Relaxed structures: P42/nmc HfO2(001) on Fm-3m HgF2(100)

5 cells of HfO2(001) on 4 of HgF2(100), with [2-10] along [011]; the film is strained by −1.7% and −1.7% in the plane and +1.0% along its normal. The learned potential PET-MAD placed the film on the substrate, for up to three pairs of terminations. DFT then relaxed up to 6 Å on each side of the interface, with the rest of the substrate held and the rest of the film rigid, and the same atoms of each slab alone.

The strained slab of P42/nmc HfO2(001) alone (35 Hf and 70 O atoms), relaxed in r2SCAN+rVV10:
105
Lattice="7.8347 0 0 0 7.8347 0 0 0 32" pbc="T T F"
O 2.495 1.009 7.149
O 5.629 2.576 7.148
O 0.928 4.143 7.148
O 4.063 5.71 7.149
O 7.196 7.277 7.149
Hf 0.926 0.224 8.113
Hf 4.061 1.791 8.113
Hf 7.194 3.358 8.112
Hf 2.493 4.925 8.113
Hf 5.627 6.492 8.113
O 4.855 0.23 9.075
O 0.154 1.798 9.074
O 3.288 3.363 9.074
O 6.423 4.931 9.075
O 1.722 6.497 9.074
O 2.506 1.014 9.778
O 5.642 2.582 9.777
O 0.942 4.149 9.777
O 4.075 5.715 9.778
O 7.209 7.283 9.778
Hf 6.418 1.012 10.771
Hf 1.717 2.578 10.771
Hf 4.851 4.145 10.772
Hf 0.15 5.712 10.771
Hf 3.284 7.279 10.771
O 4.853 0.223 11.791
O 0.152 1.791 11.791
O 3.286 3.357 11.791
O 6.42 4.924 11.791
O 1.72 6.491 11.791
O 2.503 1.006 12.368
O 5.636 2.574 12.368
O 0.936 4.141 12.368
O 4.07 5.707 12.368
O 7.204 7.275 12.368
Hf 0.931 0.232 13.399
Hf 4.065 1.799 13.399
Hf 7.199 3.366 13.399
Hf 2.498 4.933 13.399
Hf 5.632 6.5 13.399
O 4.85 0.233 14.453
O 0.149 1.8 14.453
O 3.283 3.367 14.453
O 6.417 4.934 14.453
O 1.716 6.501 14.453
O 2.499 1.016 14.947
O 5.633 2.582 14.947
O 0.932 4.149 14.947
O 4.066 5.716 14.947
O 7.2 7.283 14.947
Hf 6.416 1.016 16
Hf 1.715 2.583 16
Hf 4.849 4.149 16
Hf 0.148 5.716 16
Hf 3.282 7.283 16
O 4.85 0.231 17.054
O 0.15 1.798 17.054
O 3.283 3.365 17.054
O 6.417 4.932 17.054
O 1.717 6.499 17.054
O 2.499 1.014 17.548
O 5.633 2.58 17.548
O 0.932 4.147 17.548
O 4.066 5.714 17.548
O 7.2 7.281 17.548
Hf 0.931 0.232 18.601
Hf 4.065 1.799 18.601
Hf 7.199 3.366 18.601
Hf 2.498 4.933 18.601
Hf 5.632 6.5 18.601
O 4.854 0.235 19.632
O 0.153 1.802 19.632
O 3.287 3.369 19.632
O 6.42 4.936 19.632
O 1.72 6.502 19.632
O 2.501 1.016 20.213
O 5.635 2.583 20.213
O 0.934 4.15 20.213
O 4.068 5.717 20.213
O 7.202 7.284 20.213
Hf 6.405 1.01 21.231
Hf 1.704 2.577 21.231
Hf 4.838 4.144 21.231
Hf 0.137 5.711 21.231
Hf 3.271 7.278 21.231
O 4.845 0.217 22.227
O 0.144 1.784 22.227
O 3.278 3.35 22.227
O 6.412 4.917 22.227
O 1.711 6.484 22.227
O 2.495 0.999 22.931
O 5.628 2.566 22.931
O 0.928 4.133 22.931
O 4.061 5.7 22.931
O 7.195 7.267 22.931
Hf 0.925 0.218 23.894
Hf 4.059 1.785 23.894
Hf 7.193 3.352 23.894
Hf 2.492 4.919 23.894
Hf 5.626 6.486 23.894
O 4.842 0.217 24.864
O 0.141 1.784 24.864
O 3.275 3.351 24.864
O 6.409 4.918 24.864
O 1.708 6.485 24.864
